Relaxed surfaces of Ga3AsS3 (R3m)

Miller indices refer to the conventional cell with roughly a = 7.4 Å, c = 9.1 Å. A slab's termination, or an adsorbate's site, needn't be the most stable one. Unless it was free, the lattice is the bulk crystal's, which may come from another functional.

A (11-20) slab (4 As, 12 Ga and 12 S atoms), relaxed in r2SCAN+rVV10:
28
Lattice="5.3029 0 0 -0.1649 7.4391 0 0 0 29.1114" pbc="T T F"
S 4.357 0.281 6.95
Ga 2.356 7.22 7.931
As 1.133 5.268 8.602
S 1.427 1.648 8.884
Ga 5.1 7.261 9.006
S 3.952 3.597 10.702
Ga 2.418 5.377 10.654
Ga 2.554 1.72 10.886
S 3.796 7.269 10.906
S 1.168 5.479 12.622
As 1.023 1.394 12.693
Ga -0.074 3.515 12.657
Ga 2.521 1.74 14.52
S 3.811 7.349 14.539
S 3.893 3.629 14.573
Ga 2.438 5.46 14.591
As 0.94 5.113 16.418
S 1.25 1.759 16.489
Ga -0.156 7.235 16.454
S 3.879 3.55 18.205
Ga 2.472 5.439 18.225
S 3.87 7.317 18.409
Ga 2.501 1.658 18.457
Ga 5.182 3.541 20.105
S 1.345 5.367 20.227
As 1.215 1.548 20.509
Ga 2.438 3.5 21.18
S 4.274 4.001 22.161

A (11-20) slab (8 As, 24 Ga and 24 S atoms), relaxed in r2SCAN+rVV10 with the first 28 atoms held:
56
Lattice="5.3029 0 0 -0.3298 14.8782 0 0 0 27.2365" pbc="T T F"
S 1.294 1.93 10.749
As 0.974 5.249 10.749
Ga -0.102 7.386 10.749
S 1.129 9.369 10.749
As 0.809 12.688 10.749
Ga -0.267 14.825 10.749
S 3.944 3.762 12.61
Ga 2.49 5.596 12.567
S 3.779 11.201 12.61
Ga 2.325 13.035 12.567
S 4.026 0.043 12.666
Ga 2.572 1.877 12.709
S 3.861 7.482 12.666
Ga 2.407 9.316 12.709
As 1.056 1.529 14.528
Ga -0.02 3.667 14.528
S 1.211 5.65 14.528
As 0.891 8.969 14.528
Ga -0.184 11.106 14.528
S 1.046 13.089 14.528
Ga 2.572 1.877 16.346
Ga 2.407 9.316 16.346
S 4.026 0.043 16.389
S 3.944 3.762 16.445
S 3.861 7.482 16.389
S 3.779 11.201 16.445
Ga 2.49 5.596 16.488
Ga 2.325 13.035 16.488
As 1.179 1.575 6.789
As 1.016 9.013 6.784
S 1.231 5.578 6.957
S 1.065 13.014 6.957
Ga 0.275 3.642 7.469
Ga 0.106 11.077 7.467
S 4.061 0.045 8.795
Ga 2.545 1.801 8.752
S 3.895 7.484 8.793
Ga 2.372 9.237 8.758
Ga 2.439 5.64 8.873
Ga 2.275 13.076 8.871
S 3.846 3.726 8.958
S 3.679 11.163 8.955
S 1.257 2.006 18.31
Ga -0.033 7.526 18.32
S 1.195 9.42 18.295
Ga -0.201 14.815 18.285
As 1.003 5.32 18.355
As 0.801 12.653 18.352
Ga 2.952 2.047 19.789
Ga 2.871 5.667 19.768
Ga 2.615 12.913 19.862
S 4.078 0.151 20.227
S 4.042 7.483 20.285
S 3.736 3.803 20.762
Ga 2.056 9.402 20.834
S 3.679 11.368 20.833

A (02-21) slab (4 As, 12 Ga and 12 S atoms), relaxed in r2SCAN+rVV10 with the first 8 atoms held:
28
Lattice="7.4409 0 0 -3.6029 6.5105 0 0 0 26.1331" pbc="T T F"
S 3.674 2.221 10.833
Ga -1.901 5.507 13.009
Ga -0.172 2.212 13.124
Ga 1.819 5.59 13.124
As 5.109 1.375 13.721
S 1.783 1.175 13.864
S -0.047 4.414 13.91
S 3.674 4.381 13.864
S -3.565 6.488 6.859
Ga 1.932 0.985 7.417
Ga 3.912 4.343 7.417
As 1.642 3.419 7.511
S -1.707 3.159 7.777
S 0.248 6.474 7.777
Ga 1.827 3.309 9.922
Ga 3.588 0.009 9.991
Ga 5.568 3.366 9.991
As -2.166 5.663 10.663
S -0.024 2.178 10.828
S 1.921 5.477 10.828
Ga 5.438 1.181 16.053
Ga 1.623 1.272 16.129
Ga 3.511 4.474 16.129
S 7.277 0.097 17.068
S 3.536 0.227 17.139
S 5.351 3.306 17.139
As 1.504 3.5 17.186
Ga 3.444 2.356 18.064

A (01-12) slab (4 As, 12 Ga and 12 S atoms), relaxed in r2SCAN+rVV10 with the first 11 atoms held:
28
Lattice="5.3029 0 0 0 7.5575 0 0 0 27.3313" pbc="T T F"
Ga 2.49 1.96 11.037
Ga 2.49 5.597 11.037
S 1.211 0 11.09
Ga 5.201 3.779 12.827
S 3.861 1.861 12.922
S 3.861 5.696 12.922
As 0.891 0 14.409
Ga 2.407 1.819 14.756
S 1.129 3.779 14.81
Ga 2.407 5.739 14.756
Ga 5.118 0 16.546
S 1.748 3.779 6.616
As 1.031 0 6.894
Ga 2.27 1.905 7.669
Ga 2.27 5.652 7.669
Ga 5.279 0 9.114
S 3.957 1.927 9.184
S 3.957 5.63 9.184
As 0.989 3.779 10.618
S 3.786 1.913 16.576
S 3.786 5.644 16.576
As 0.949 3.779 18.078
S 1.01 0 18.526
Ga 2.353 1.894 18.529
Ga 2.353 5.664 18.529
Ga 4.606 3.779 19.784
S 3.697 1.832 20.302
S 3.697 5.726 20.302

A (10-14) slab (5 As, 15 Ga and 15 S atoms), relaxed in r2SCAN+rVV10 with the first 14 atoms held:
35
Lattice="7.5575 0 0 0 9.2324 0 0 0 23.9982" pbc="T T F"
Ga 1.96 6.198 10.533
Ga 5.597 6.198 10.533
S 1.918 8.537 10.619
S 5.64 8.537 10.619
As 0 2.534 11.243
Ga 0 0.175 11.642
S 3.779 2.351 11.671
Ga 1.819 3.152 12.67
Ga 5.739 3.152 12.67
S 1.861 5.491 12.755
S 5.696 5.491 12.755
As 3.779 8.72 13.379
Ga 3.779 6.361 13.778
S 0 8.538 13.808
As 0 8.688 6.816
S 3.779 8.849 6.861
Ga 1.973 0.717 7.484
Ga 5.585 0.717 7.484
S 1.81 2.647 8.458
S 5.748 2.647 8.458
As 3.779 5.654 9.092
Ga 0 7.998 9.088
Ga 3.779 3.248 9.332
S 0 5.678 9.447
Ga 1.942 0.076 14.825
Ga 5.616 0.076 14.825
S 1.963 2.473 14.978
S 5.595 2.473 14.978
Ga 0 3.332 15.589
S 3.779 5.425 15.977
Ga 1.834 6.551 16.58
Ga 5.724 6.551 16.58
S 1.859 8.667 17.005
S 5.698 8.667 17.005
As 0 5.111 17.169
